Relaxed structures from a DFT study of As on Ga's site next to interstitial H in GaAs (F-43m)

They can include metastable forms and reference structures, such as a clean host or a free molecule. Learned potentials proposed many of the starting structures, and made any amorphous part.

A periodic cell (As129Ga127H, charge -1), relaxed in DD-r2SCAN (8.6% exact exchange):
257
Lattice="-11.3152 11.3152 11.3152 11.3152 -11.3152 11.3152 11.3152 11.3152 -11.3152" pbc="T T T"
Ga 11.232 8.506 -8.467
Ga 8.505 11.232 -8.467
As 9.934 9.935 -7.038
Ga 11.315 5.665 -5.657
Ga 14.164 8.437 -5.67
Ga 8.505 8.506 -5.74
Ga 5.664 11.315 -5.657
Ga 8.436 14.164 -5.67
As 9.882 7.078 -4.265
As 7.078 9.883 -4.265
As 12.728 4.245 -4.244
As 4.244 12.729 -4.244
As 12.872 9.743 -4.1
As 9.743 12.873 -4.1
Ga 11.316 2.832 -2.829
Ga 8.489 5.663 -2.841
Ga 14.145 5.655 -2.826
Ga 11.302 8.437 -2.808
Ga 5.663 8.49 -2.841
Ga 2.831 11.316 -2.829
Ga 8.436 11.302 -2.808
Ga 5.655 14.146 -2.827
As 1.413 1.414 -1.412
As 12.728 1.414 -1.416
As 4.244 4.245 -1.419
As 9.901 4.247 -1.418
As 15.559 4.239 -1.413
As 12.728 7.046 -1.389
As 7.073 7.073 -1.42
As 4.246 9.902 -1.418
As 9.9 9.9 -1.421
As 7.045 12.729 -1.389
As 4.238 15.56 -1.413
Ga -0.001 0 0.007
Ga 11.315 -0.001 0
Ga 2.83 2.831 -0.002
Ga 8.491 2.831 -0.007
Ga 14.144 2.824 0.002
Ga 19.804 2.817 0.006
Ga 11.319 5.638 0.017
Ga 5.66 5.661 -0.006
Ga 16.975 5.652 0.003
Ga 2.83 8.491 -0.007
Ga 8.488 8.488 -0.006
Ga 14.148 8.48 0.004
Ga -0.001 11.315 0
Ga 5.638 11.32 0.017
Ga 2.823 14.145 0.002
Ga 8.479 14.149 0.004
Ga 5.651 16.976 0.003
Ga 2.816 19.805 0.006
As 7.069 -1.414 1.414
As 12.729 -1.414 1.415
As 4.268 1.414 1.388
As 9.899 1.414 1.413
As 15.558 1.412 1.413
As 21.197 1.393 1.421
As 7.077 4.245 1.408
As 12.73 4.228 1.427
As 18.388 4.237 1.416
As 1.413 4.268 1.388
As -1.414 7.069 1.414
As 4.245 7.078 1.408
As 9.901 7.071 1.412
As 15.56 7.065 1.42
As 1.413 9.9 1.413
As 7.07 9.902 1.412
As 12.729 9.898 1.412
As -1.414 12.73 1.415
As 4.228 12.731 1.427
As 9.898 12.73 1.412
As 1.411 15.558 1.413
As 7.065 15.561 1.42
As 4.237 18.389 1.416
As 1.392 21.198 1.421
Ga 5.651 -2.827 2.831
Ga 11.315 -2.816 2.842
Ga 2.849 -0.013 2.779
Ga 8.483 0.001 2.828
Ga 14.148 -0.003 2.83
Ga -0.013 2.849 2.779
Ga 5.66 2.834 2.822
Ga 11.315 2.819 2.837
Ga 16.978 2.817 2.832
Ga -2.827 5.652 2.831
Ga 2.833 5.661 2.822
Ga 8.489 5.66 2.826
Ga 14.145 5.65 2.834
Ga 0 8.483 2.828
Ga 5.659 8.49 2.826
Ga 11.315 8.485 2.826
Ga -2.817 11.315 2.842
Ga 2.819 11.315 2.836
Ga 8.484 11.316 2.826
Ga -0.004 14.148 2.83
Ga 5.65 14.146 2.834
Ga 2.816 16.979 2.832
As 1.557 1.558 4.086
As 7.069 -4.244 4.244
As 12.729 -4.243 4.244
As 4.236 -1.415 4.243
As 15.562 -1.417 4.24
As 7.068 1.415 4.241
As 12.732 1.409 4.247
As 18.393 1.393 4.225
As -1.416 4.236 4.243
As 9.9 4.242 4.243
As 15.561 4.24 4.244
As 4.291 4.291 4.236
As -4.245 7.069 4.244
As 1.414 7.069 4.241
As 7.092 7.092 4.24
As 12.728 7.071 4.242
As 4.241 9.9 4.243
As 9.907 9.908 4.24
As -4.243 12.73 4.244
As 1.409 12.733 4.247
As 7.07 12.729 4.242
As -1.418 15.563 4.24
As 4.239 15.562 4.244
As 1.392 18.393 4.225
As 9.896 -1.407 4.251
As -1.408 9.897 4.251
Ga 2.876 2.877 5.628
Ga 11.315 -5.658 5.657
Ga 8.483 -2.83 5.659
Ga 14.148 -2.828 5.654
Ga 5.653 0 5.658
Ga 11.315 0.002 5.66
Ga 8.482 2.828 5.656
Ga 14.146 2.828 5.659
Ga -0.001 5.653 5.658
Ga 5.687 5.688 5.656
Ga 11.314 5.657 5.658
Ga 16.953 5.675 5.663
Ga -2.831 8.483 5.659
Ga 2.828 8.483 5.656
Ga 8.498 8.499 5.658
Ga 14.134 8.494 5.658
Ga -5.659 11.315 5.657
Ga 0.002 11.315 5.66
Ga 5.657 11.314 5.658
Ga -2.829 14.148 5.654
Ga 2.827 14.147 5.659
Ga 8.493 14.134 5.658
Ga 5.674 16.954 5.663
As 0.331 0.331 5.989
H 1.231 1.231 6.889
As 12.728 -7.074 7.072
As 4.268 -4.269 7.072
As 9.899 -4.244 7.071
As 15.558 -4.245 7.069
As 7.068 -1.417 7.072
As 12.732 -1.411 7.067
As 4.238 1.411 7.069
As 9.897 1.412 7.07
As 1.411 4.238 7.069
As 7.072 4.244 7.071
As 12.728 4.242 7.071
As -4.27 4.268 7.072
As -1.418 7.069 7.072
As 4.243 7.073 7.071
As 9.901 7.073 7.072
As 15.543 7.085 7.073
As -4.245 9.9 7.071
As 1.412 9.897 7.07
As 7.072 9.901 7.072
As -1.411 12.733 7.067
As 4.241 12.729 7.071
As 7.084 15.543 7.073
As -4.246 15.558 7.069
Ga 11.316 -8.487 8.489
Ga 8.49 -5.665 8.489
Ga 14.144 -5.656 8.482
Ga 5.66 -2.836 8.492
Ga 11.315 -2.821 8.477
Ga 2.876 -0.03 8.534
Ga 8.482 -0.002 8.486
Ga 5.654 2.822 8.48
Ga 11.313 2.824 8.482
Ga -0.03 2.877 8.534
Ga -2.836 5.661 8.492
Ga 2.822 5.654 8.48
Ga 8.485 5.655 8.485
Ga 14.139 5.659 8.487
Ga -5.665 8.491 8.489
Ga -0.002 8.483 8.486
Ga 5.654 8.486 8.485
Ga 11.311 8.487 8.491
Ga -8.488 11.316 8.489
Ga -2.822 11.315 8.477
Ga 2.823 11.314 8.482
Ga 8.486 11.312 8.491
Ga -5.657 14.145 8.482
Ga 5.659 14.139 8.488
As 9.901 -7.075 9.904
As 7.077 -4.25 9.903
As 12.73 -4.23 9.886
As 4.291 -1.422 9.949
As 9.899 -1.415 9.9
As 1.411 1.411 9.896
As 7.072 1.414 9.902
As 12.729 1.413 9.899
As 4.237 4.238 9.896
As 9.901 4.235 9.893
As -1.423 4.291 9.949
As -4.25 7.078 9.903
As 1.413 7.073 9.902
As 7.067 7.067 9.895
As 12.726 7.07 9.901
As -7.076 9.902 9.904
As -1.415 9.9 9.9
As 4.235 9.901 9.893
As 9.897 9.898 9.906
As -4.231 12.731 9.886
As 7.069 12.727 9.901
Ga 11.319 -5.64 11.296
Ga 8.489 -2.831 11.318
Ga -0.001 0 11.311
Ga 5.687 -0.002 11.345
Ga 2.822 2.822 11.312
Ga 8.485 2.827 11.312
Ga 11.308 5.65 11.307
Ga -0.002 5.688 11.345
Ga 5.651 5.652 11.31
Ga -2.832 8.49 11.318
Ga 2.827 8.486 11.312
Ga 8.477 8.478 11.317
Ga -5.641 11.32 11.296
Ga 5.649 11.309 11.307
As 4.243 1.414 12.731
As 1.413 4.244 12.731
As 7.067 4.237 12.725
As -1.418 7.092 12.75
As 4.236 7.067 12.725
As 9.896 7.054 12.711
As 7.053 9.897 12.711
As 7.092 -1.418 12.75
Ga 5.659 -2.831 14.147
Ga 2.828 -0.002 14.141
Ga -0.002 2.829 14.141
Ga 5.654 2.827 14.144
Ga -2.832 5.66 14.147
Ga 2.827 5.655 14.144
Ga 8.477 5.659 14.136
Ga 5.658 8.478 14.136
As 4.241 -1.415 15.558
As 1.412 1.412 15.555
As -1.415 4.242 15.558
As 4.235 4.235 15.559
As 7.053 7.054 15.554
Ga 0.002 0.002 16.973
Ga 2.823 2.824 16.971
Ga 5.649 5.65 16.966
As 1.409 -1.411 18.39
As -1.411 1.409 18.39
As 4.241 1.413 18.387

A periodic cell (As129Ga127H, charge +1), relaxed in r2SCAN:
257
Lattice="-11.3358 11.3358 11.3358 11.3358 -11.3358 11.3358 11.3358 11.3358 -11.3358" pbc="T T T"
As 12.69 9.883 -9.883
As 9.882 12.691 -9.883
Ga 11.277 8.454 -8.454
Ga 8.454 11.277 -8.454
As 7.077 7.078 -7.078
As 12.754 7.076 -7.076
As 7.076 12.754 -7.076
As 9.904 9.904 -7.049
Ga 5.662 5.662 -5.662
Ga 11.332 5.66 -5.66
Ga 14.165 8.503 -5.664
Ga 5.66 11.332 -5.66
Ga 8.503 14.165 -5.664
Ga 8.484 8.484 -5.642
Ga 11.33 11.331 -5.648
As 7.09 4.252 -4.251
As 18.415 4.254 -4.254
As 4.251 7.09 -4.251
As 4.254 18.416 -4.254
As 12.753 4.248 -4.248
As 9.921 7.08 -4.243
As 7.079 9.922 -4.243
As 4.248 12.753 -4.248
Ga 5.676 2.835 -2.835
Ga 11.332 2.834 -2.834
Ga 16.992 2.842 -2.842
Ga 2.835 5.676 -2.835
Ga 8.505 5.666 -2.828
Ga 14.166 5.67 -2.834
Ga 5.665 8.505 -2.828
Ga 11.336 8.501 -2.827
Ga 2.834 11.332 -2.834
Ga 8.5 11.336 -2.827
Ga 5.669 14.167 -2.834
Ga 2.842 16.992 -2.842
H 2.675 2.676 -2.676
As 1.796 1.797 -1.796
As 7.089 1.418 -1.418
As 12.75 1.42 -1.42
As 18.399 1.415 -1.414
As 9.919 4.249 -1.413
As 4.319 4.319 -1.4
As 15.583 4.251 -1.417
As 1.418 7.09 -1.418
As 7.116 7.116 -1.42
As 12.752 7.083 -1.414
As 4.249 9.919 -1.413
As 9.93 9.93 -1.415
As 1.42 12.751 -1.42
As 7.083 12.753 -1.414
As 4.25 15.584 -1.417
As 1.414 18.4 -1.414
As 0.03 0.031 -0.031
Ga 5.677 0.003 -0.003
Ga 11.332 0.007 -0.007
Ga 16.983 -0.005 0.005
Ga 8.503 2.836 0.006
Ga 14.164 2.835 -0.001
Ga 19.833 2.818 -0.023
Ga 0.003 5.677 -0.003
Ga 5.72 5.72 0.01
Ga 11.334 5.668 0.003
Ga 2.836 8.503 0.006
Ga 8.52 8.521 0.006
Ga 0.007 11.333 -0.007
Ga 5.667 11.335 0.003
Ga 2.834 14.164 -0.001
Ga -0.005 16.984 0.005
Ga 2.817 19.833 -0.023
Ga 2.929 2.929 0.065
As 7.085 -1.415 1.415
As 12.75 -1.405 1.405
As 18.385 -1.432 1.432
As 4.26 1.413 1.429
As 9.919 1.42 1.42
As 15.579 1.418 1.419
As 12.751 4.25 1.418
As 18.435 4.233 1.419
As 1.412 4.261 1.429
As 7.092 4.258 1.424
As -1.416 7.086 1.415
As 4.258 7.092 1.424
As 9.921 7.087 1.42
As 15.594 7.073 1.413
As 1.42 9.92 1.42
As 7.086 9.921 1.42
As -1.406 12.751 1.405
As 4.249 12.751 1.418
As 1.418 15.58 1.419
As 7.072 15.594 1.413
As -1.432 18.385 1.432
As 4.233 18.436 1.419
Ga 5.666 -2.829 2.829
Ga 11.33 -2.815 2.815
Ga 2.817 0.023 2.838
Ga 8.502 0.003 2.834
Ga 14.162 0 2.835
Ga 0.023 2.818 2.838
Ga 5.678 2.841 2.846
Ga 11.335 2.838 2.839
Ga 16.999 2.83 2.833
Ga -2.829 5.667 2.829
Ga 2.841 5.679 2.846
Ga 8.509 5.671 2.843
Ga 14.172 5.663 2.83
Ga 0.003 8.503 2.834
Ga 5.671 8.509 2.843
Ga 11.339 8.502 2.833
Ga -2.815 11.33 2.815
Ga 2.837 11.335 2.839
Ga 8.502 11.339 2.833
Ga 0 14.163 2.835
Ga 5.662 14.172 2.83
Ga 2.829 17 2.833
Ga 16.977 -2.852 2.852
Ga -2.852 16.978 2.852
As 7.078 -4.247 4.247
As 12.755 -4.219 4.22
As 4.233 -1.419 4.236
As 9.915 -1.415 4.249
As -1.419 4.233 4.236
As 15.588 4.248 4.25
As -4.247 7.079 4.247
As 12.755 7.082 4.247
As -1.415 9.916 4.249
As -4.22 12.756 4.22
As 7.081 12.755 4.247
As 4.248 15.588 4.25
As 15.578 -1.414 4.256
As 1.414 1.415 4.272
As 7.089 1.42 4.254
As 12.749 1.417 4.253
As 4.254 4.254 4.256
As 9.923 4.259 4.263
As 1.419 7.089 4.254
As 7.089 7.089 4.257
As 4.258 9.923 4.263
As 9.92 9.921 4.25
As 1.417 12.75 4.253
As -1.414 15.578 4.256
Ga 11.326 -5.615 5.616
Ga -5.616 11.326 5.616
Ga 5.662 -5.663 5.663
Ga 8.492 -2.827 5.665
Ga 14.164 -2.831 5.67
Ga 5.657 0.007 5.659
Ga 11.333 -0.001 5.668
Ga 2.842 2.842 5.68
Ga 8.505 2.837 5.673
Ga 14.17 2.831 5.666
Ga -5.664 5.663 5.663
Ga 0.006 5.658 5.659
Ga 5.672 5.673 5.673
Ga 11.342 5.677 5.678
Ga -2.827 8.493 5.665
Ga 2.836 8.506 5.673
Ga 8.507 8.507 5.669
Ga 14.177 8.49 5.657
Ga -0.001 11.333 5.668
Ga 5.677 11.343 5.678
Ga -2.831 14.164 5.67
Ga 2.83 14.17 5.666
Ga 8.489 14.177 5.657
As 12.735 -7.017 7.017
As -7.017 12.736 7.017
As 4.248 -4.25 7.084
As 9.911 -4.244 7.077
As 1.418 -1.419 7.092
As 7.072 -1.413 7.077
As 12.748 -1.417 7.087
As -1.419 1.418 7.092
As 4.251 1.417 7.088
As 9.918 1.415 7.086
As -4.25 4.248 7.084
As 12.752 4.248 7.085
As 1.416 4.251 7.088
As 7.086 4.252 7.088
As -1.413 7.073 7.077
As 4.252 7.086 7.088
As 9.917 7.1 7.103
As -4.244 9.912 7.078
As 1.415 9.918 7.086
As 7.099 9.917 7.103
As 12.748 9.907 7.075
As -1.417 12.749 7.087
As 9.907 12.748 7.075
As 4.248 12.753 7.085
Ga 11.27 -8.407 8.407
Ga -8.407 11.271 8.407
Ga 8.489 -5.657 8.495
Ga 5.662 -2.83 8.499
Ga 11.329 -2.833 8.5
Ga 2.834 0.002 8.507
Ga 8.496 -0.001 8.498
Ga 0.001 2.835 8.507
Ga 5.669 2.834 8.505
Ga 11.337 2.829 8.501
Ga -2.83 5.663 8.499
Ga 2.834 5.67 8.505
Ga 8.503 5.664 8.506
Ga -5.658 8.49 8.495
Ga -0.001 8.497 8.498
Ga 5.663 8.503 8.506
Ga 11.359 8.498 8.518
Ga -2.833 11.33 8.5
Ga 2.828 11.337 8.501
Ga 8.497 11.359 8.518
As 9.907 -7.075 9.923
As 7.081 -4.246 9.916
As 4.249 -1.418 9.921
As 9.916 -1.416 9.916
As 1.42 1.42 9.921
As 7.083 1.414 9.919
As -1.418 4.25 9.921
As 4.248 4.248 9.919
As 9.916 4.244 9.918
As -4.247 7.082 9.916
As 1.413 7.083 9.919
As 7.076 7.076 9.918
As -7.076 9.907 9.923
As -1.417 9.916 9.916
As 4.243 9.917 9.918
As 9.882 9.883 9.981
Ga 5.677 -5.678 11.329
Ga 2.837 -2.839 11.337
Ga 8.502 -2.833 11.333
Ga 0.007 0.007 11.339
Ga 5.667 -0.002 11.337
Ga -2.84 2.838 11.337
Ga 2.834 2.834 11.339
Ga 8.5 2.827 11.336
Ga -5.679 5.677 11.329
Ga -0.003 5.668 11.337
Ga 5.66 5.66 11.339
Ga -2.833 8.502 11.333
Ga 2.826 8.501 11.336
Ga 8.454 8.454 11.395
As 7.079 4.243 12.75
As 4.242 7.08 12.75
As 1.42 -1.42 12.752
As 7.086 -1.42 12.751
As -1.42 1.42 12.752
As 4.249 1.413 12.753
As 1.413 4.249 12.753
As -1.421 7.087 12.751
Ga 5.67 -2.843 14.163
Ga 2.836 -0.006 14.169
Ga -0.006 2.836 14.169
Ga 5.665 2.828 14.167
Ga -2.844 5.671 14.163
Ga 2.828 5.666 14.167
As 4.258 -1.424 15.58
As 1.418 1.418 15.582
As -1.424 4.258 15.58
As 4.251 4.252 15.582
Ga 0.003 0.003 16.994
Ga 2.835 2.835 16.996

A periodic cell (As129Ga127H, charge -1), relaxed in r2SCAN:
257
Lattice="-11.3358 11.3358 11.3358 11.3358 -11.3358 11.3358 11.3358 11.3358 -11.3358" pbc="T T T"
Ga 11.253 8.523 -8.481
Ga 8.522 11.254 -8.481
As 9.957 9.958 -7.046
Ga 8.522 8.523 -5.75
Ga 11.335 5.675 -5.668
Ga 14.19 8.451 -5.682
Ga 5.674 11.336 -5.668
Ga 8.451 14.191 -5.682
As 12.752 4.252 -4.251
As 9.9 7.091 -4.273
As 7.09 9.9 -4.273
As 4.252 12.752 -4.251
As 12.894 9.761 -4.109
As 9.76 12.895 -4.109
Ga 11.336 2.837 -2.835
Ga 8.504 5.673 -2.845
Ga 14.171 5.665 -2.832
Ga 5.673 8.505 -2.845
Ga 11.321 8.451 -2.813
Ga 2.836 11.337 -2.835
Ga 8.451 11.322 -2.813
Ga 5.665 14.172 -2.832
As 1.416 1.417 -1.415
As 12.751 1.416 -1.418
As 15.588 4.246 -1.415
As 4.252 4.252 -1.421
As 9.919 4.254 -1.42
As 7.086 7.086 -1.423
As 12.752 7.059 -1.392
As 4.254 9.92 -1.42
As 9.918 9.918 -1.423
As 7.059 12.753 -1.392
As 4.246 15.588 -1.415
Ga 0 0 0.007
Ga 11.335 -0.001 0
Ga 2.835 2.836 -0.002
Ga 8.506 2.836 -0.007
Ga 14.17 2.829 0.002
Ga 19.84 2.822 0.005
Ga 11.34 5.649 0.017
Ga 5.67 5.671 -0.005
Ga 17.006 5.662 0.003
Ga 2.835 8.506 -0.007
Ga 8.503 8.503 -0.005
Ga -0.002 11.336 0
Ga 5.648 11.341 0.017
Ga 2.828 14.171 0.002
Ga 5.662 17.007 0.003
Ga 2.822 19.841 0.005
As 7.082 -1.416 1.416
As 12.752 -1.417 1.418
As 4.275 1.417 1.391
As 9.917 1.416 1.416
As 15.586 1.414 1.415
As 21.236 1.395 1.423
As 12.753 4.236 1.43
As 18.421 4.245 1.418
As 1.416 4.275 1.391
As 7.09 4.253 1.411
As -1.417 7.082 1.416
As 4.252 7.091 1.411
As 9.919 7.084 1.415
As 15.588 7.078 1.423
As 1.416 9.918 1.416
As 7.083 9.92 1.415
As 12.753 9.916 1.414
As -1.417 12.753 1.418
As 4.235 12.754 1.43
As 9.916 12.753 1.414
As 1.413 15.587 1.415
As 7.078 15.589 1.423
As 4.244 18.422 1.418
As 1.394 21.236 1.423
Ga 5.662 -2.832 2.836
Ga 11.335 -2.822 2.847
Ga 2.854 -0.014 2.783
Ga 8.498 0.001 2.833
Ga 14.173 -0.003 2.835
Ga 5.671 2.839 2.828
Ga 11.336 2.824 2.842
Ga 17.008 2.822 2.837
Ga -0.015 2.855 2.783
Ga -2.833 5.662 2.836
Ga 2.838 5.671 2.828
Ga 8.504 5.67 2.832
Ga 14.171 5.661 2.839
Ga 0 8.499 2.833
Ga 5.669 8.505 2.832
Ga 11.336 8.5 2.831
Ga -2.822 11.336 2.847
Ga 2.824 11.336 2.842
Ga 8.5 11.336 2.831
Ga -0.004 14.174 2.835
Ga 5.66 14.172 2.839
Ga 2.822 17.009 2.837
As 1.558 1.559 4.093
As 15.591 -1.42 4.248
As 7.081 1.417 4.248
As 18.426 1.395 4.233
As 4.298 4.298 4.244
As 1.417 7.082 4.248
As 7.104 7.105 4.248
As 9.926 9.926 4.247
As -1.421 15.591 4.248
As 1.394 18.427 4.233
As 7.082 -4.252 4.252
As 12.752 -4.25 4.252
As 4.244 -1.418 4.25
As 9.915 -1.41 4.258
As 12.755 1.412 4.255
As -1.418 4.244 4.25
As 9.918 4.25 4.251
As 15.59 4.248 4.252
As -4.253 7.082 4.252
As 12.751 7.084 4.25
As -1.41 9.915 4.258
As 4.249 9.918 4.251
As -4.251 12.753 4.252
As 1.411 12.756 4.255
As 7.083 12.752 4.25
As 4.247 15.59 4.252
Ga 2.88 2.881 5.639
Ga 11.335 -5.668 5.667
Ga 8.498 -2.836 5.669
Ga 14.173 -2.833 5.665
Ga 5.664 0 5.668
Ga 11.335 0.002 5.671
Ga 8.498 2.834 5.666
Ga 14.172 2.833 5.669
Ga -0.001 5.664 5.668
Ga 5.697 5.698 5.666
Ga 11.334 5.668 5.668
Ga 16.984 5.685 5.673
Ga -2.836 8.499 5.669
Ga 2.833 8.499 5.666
Ga 8.514 8.514 5.668
Ga 14.16 8.509 5.668
Ga -5.669 11.336 5.667
Ga 0.002 11.336 5.671
Ga 5.667 11.335 5.668
Ga -2.834 14.174 5.665
Ga 2.833 14.172 5.669
Ga 8.509 14.16 5.668
Ga 5.684 16.985 5.673
As 0.331 0.332 6
H 1.234 1.235 6.903
As 12.751 -7.086 7.084
As 4.275 -4.277 7.085
As 9.917 -4.252 7.084
As 15.586 -4.253 7.082
As 7.081 -1.42 7.085
As 12.755 -1.413 7.08
As 4.245 1.413 7.081
As 9.915 1.415 7.083
As 1.413 4.246 7.082
As 12.752 4.249 7.084
As -4.277 4.275 7.085
As 7.085 4.252 7.084
As -1.42 7.082 7.085
As 4.251 7.086 7.084
As 9.919 7.085 7.085
As 15.571 7.097 7.086
As -4.253 9.918 7.084
As 1.414 9.915 7.083
As 7.085 9.919 7.085
As -1.414 12.756 7.08
As 4.249 12.752 7.084
As -4.254 15.587 7.082
As 7.097 15.572 7.086
Ga 11.336 -8.503 8.505
Ga 8.506 -5.675 8.504
Ga 14.17 -5.666 8.497
Ga 5.671 -2.84 8.507
Ga 11.336 -2.827 8.492
Ga 2.88 -0.029 8.549
Ga 8.498 -0.002 8.502
Ga 5.664 2.828 8.496
Ga 11.333 2.829 8.497
Ga -0.03 2.881 8.549
Ga -2.841 5.671 8.507
Ga 2.827 5.665 8.496
Ga 8.501 5.665 8.501
Ga 14.164 5.67 8.503
Ga -5.676 8.507 8.504
Ga -0.002 8.499 8.502
Ga 5.664 8.501 8.501
Ga 11.332 8.502 8.506
Ga -8.503 11.337 8.505
Ga -2.827 11.336 8.492
Ga 2.829 11.334 8.497
Ga 8.502 11.332 8.506
Ga -5.667 14.171 8.497
Ga 5.669 14.165 8.503
As 9.919 -7.088 9.923
As 7.09 -4.257 9.921
As 12.753 -4.239 9.904
As 9.918 -1.417 9.918
As 1.413 1.413 9.914
As 7.085 1.416 9.92
As 12.752 1.416 9.918
As 4.245 4.246 9.914
As 9.919 4.244 9.912
As -4.258 7.091 9.921
As 1.416 7.086 9.92
As 7.08 7.08 9.913
As 12.749 7.083 9.919
As -7.089 9.92 9.923
As -1.418 9.918 9.918
As 4.243 9.92 9.912
As 9.915 9.916 9.924
As 7.082 12.75 9.919
As -4.239 12.754 9.904
As 4.298 -1.424 9.966
As -1.425 4.298 9.966
Ga 11.34 -5.651 11.317
Ga 2.839 -2.841 11.339
Ga 8.504 -2.836 11.338
Ga -0.001 0 11.332
Ga -2.841 2.839 11.339
Ga 2.827 2.828 11.333
Ga 8.501 2.833 11.333
Ga 5.662 5.662 11.33
Ga 11.329 5.661 11.329
Ga -2.837 8.505 11.338
Ga 2.832 8.501 11.333
Ga 8.493 8.494 11.338
Ga -5.652 11.341 11.317
Ga 5.66 11.329 11.329
Ga 5.697 -0.002 11.366
Ga -0.002 5.698 11.366
As 7.08 4.245 12.748
As 4.244 7.08 12.748
As 9.915 7.068 12.736
As 7.068 9.915 12.736
As 7.104 -1.42 12.773
As 4.251 1.416 12.754
As 1.416 4.252 12.754
As -1.421 7.105 12.773
Ga 5.669 -2.836 14.173
Ga 2.833 -0.002 14.167
Ga -0.002 2.834 14.167
Ga 5.664 2.833 14.169
Ga -2.837 5.67 14.173
Ga 2.832 5.665 14.169
Ga 8.493 5.67 14.162
Ga 5.669 8.494 14.162
As 4.249 -1.417 15.586
As 1.414 1.415 15.584
As -1.418 4.25 15.586
As 4.243 4.244 15.588
As 7.068 7.068 15.583
Ga 0.002 0.002 17.004
Ga 2.829 2.829 17.002
Ga 5.66 5.661 16.997
As 1.411 -1.413 18.424
As -1.414 1.412 18.424
As 4.249 1.416 18.42
